Relaxed structures: BiTeBr on MoSi2N4

In the stack, the two sheets are strained by up to about 3% to share a cell.

The stack (Bi4Br4Mo9N36Si18Te4), relaxed in r2SCAN+rVV10:
75
Lattice="8.6172 0 0 -4.3086 7.4627 0 0 0 27.8783" pbc="T T F"
N 1.436 0.829 6.993
N 4.309 0.829 6.992
N 7.181 0.829 6.992
N 0 3.317 6.993
N 2.872 3.317 6.992
N 5.745 3.317 6.992
N -1.436 5.804 6.993
N 1.436 5.804 6.993
N 4.309 5.804 6.992
Si 0 1.658 7.495
Si 2.872 1.658 7.495
Si 5.745 1.658 7.495
Si -1.436 4.146 7.495
Si 1.436 4.146 7.495
Si 4.309 4.146 7.495
Si -2.872 6.634 7.495
Si 0 6.634 7.495
Si 2.872 6.634 7.495
N 0 1.658 9.228
N 2.872 1.658 9.228
N 5.745 1.658 9.228
N -1.436 4.146 9.228
N 1.436 4.146 9.228
N 4.309 4.146 9.228
N -2.872 6.634 9.228
N 0 6.634 9.228
N 2.872 6.634 9.228
Mo 0 0 10.479
Mo 2.872 0 10.479
Mo 5.745 0 10.479
Mo -1.436 2.487 10.479
Mo 1.436 2.487 10.479
Mo 4.309 2.488 10.48
Mo -2.873 4.975 10.479
Mo 0 4.975 10.479
Mo 2.873 4.975 10.479
N 0 1.658 11.731
N 2.872 1.658 11.732
N 5.745 1.658 11.731
N -1.437 4.146 11.728
N 1.437 4.146 11.729
N 4.308 4.146 11.731
N -2.873 6.634 11.731
N 0 6.634 11.729
N 2.873 6.634 11.732
Si 0 1.658 13.464
Si 2.872 1.658 13.465
Si 5.745 1.658 13.465
Si -1.436 4.146 13.46
Si 1.436 4.146 13.462
Si 4.309 4.146 13.465
Si -2.872 6.633 13.464
Si 0 6.633 13.462
Si 2.872 6.633 13.465
N 1.436 0.829 13.966
N 4.309 0.828 13.965
N 7.181 0.83 13.966
N -0.001 3.318 13.957
N 2.872 3.317 13.966
N 5.746 3.318 13.962
N -1.435 5.803 13.956
N 1.435 5.804 13.961
N 4.309 5.804 13.965
Br 0.311 2.655 17.308
Br 4.618 2.657 17.305
Br -1.846 6.391 17.308
Br 2.466 6.39 17.305
Bi 0.31 0.17 19.127
Bi 4.618 0.171 19.128
Bi -1.845 3.901 19.129
Bi 2.465 3.9 19.128
Te 2.465 1.414 20.869
Te 6.772 1.414 20.869
Te 0.31 5.145 20.869
Te 4.619 5.144 20.869
